Relaxed structures: I4/mmm SnF4(001) on P4/nmm SmSF(001)

1 cell of SnF4(001) on 1 of SmSF(001), with [010] along [100]; the film is strained by −4.9% and −4.9% in the plane and −0.1% along its normal. The learned potential PET-MAD placed the film on the substrate, for up to three pairs of terminations. DFT then relaxed up to 6 Å on each side of the interface, with the rest of the substrate held and the rest of the film rigid, and the same atoms of each slab alone.

The interface (26 F, 6 S, 6 Sm and 5 Sn atoms), relaxed in r2SCAN+rVV10:
43
Lattice="3.8662 0 0 0 3.8662 0 0 0 53.76" pbc="T T F"
S 1.939 0.001 7.399
Sm 0.008 1.929 8.329
F 0.007 0 9.834
F 1.937 1.933 9.834
Sm 1.931 0 11.357
S 0 1.933 12.161
S 1.933 0 14.18
Sm 0 1.933 15.038
F 0 0 16.598
F 1.933 1.933 16.598
Sm 1.933 0 18.157
S 0 1.933 19.015
S 1.933 0 21.034
Sm 3.865 1.934 21.893
F 3.865 0.001 23.429
F 1.931 1.934 23.429
Sm 1.931 0.002 24.983
S 3.863 1.936 25.905
F 1.929 0.004 27.397
F 3.857 0.017 29.205
F 1.911 1.941 29.205
Sn 1.924 0.008 29.297
F 1.916 0.014 31.199
F 3.846 1.949 31.183
F 3.844 0.015 33.092
F 1.913 1.95 33.093
Sn 3.847 1.948 33.095
F 1.912 0.015 34.981
F 3.846 1.949 35.008
Sn 1.914 0.015 36.894
F 3.847 0.017 36.893
F 1.911 1.948 36.891
F 1.913 0.015 38.807
F 3.845 1.948 38.78
F 3.844 0.015 40.691
F 1.913 1.95 40.692
Sn 3.847 1.948 40.693
F 3.844 1.95 42.597
F 1.9 0.004 42.695
F 3.827 0.052 44.623
F 1.945 1.925 44.626
Sn 1.891 3.855 44.598
F 1.869 3.84 46.484

The strained slab of I4/mmm SnF4(001) alone (20 F and 5 Sn atoms), relaxed in r2SCAN+rVV10:
25
Lattice="3.8662 0 0 0 3.8662 0 0 0 33.6" pbc="T T F"
F 1.85 0 7.256
Sn 1.865 0.007 9.136
F 3.802 0.049 9.102
F 1.943 1.943 9.099
F 1.882 0.017 11.039
F 3.834 1.96 11.097
F 3.832 0.026 12.998
F 1.902 1.961 13
Sn 3.835 1.959 13.001
F 1.9 0.026 14.887
F 3.834 1.96 14.914
Sn 1.902 0.026 16.8
F 3.835 0.028 16.799
F 1.899 1.959 16.798
F 1.901 0.026 18.714
F 3.834 1.959 18.687
F 3.832 0.026 20.597
F 1.902 1.961 20.599
Sn 3.835 1.959 20.6
F 3.833 1.961 22.503
F 1.888 0.015 22.601
F 3.815 0.063 24.53
F 1.933 1.936 24.532
Sn 1.88 3.866 24.505
F 1.857 3.851 26.391
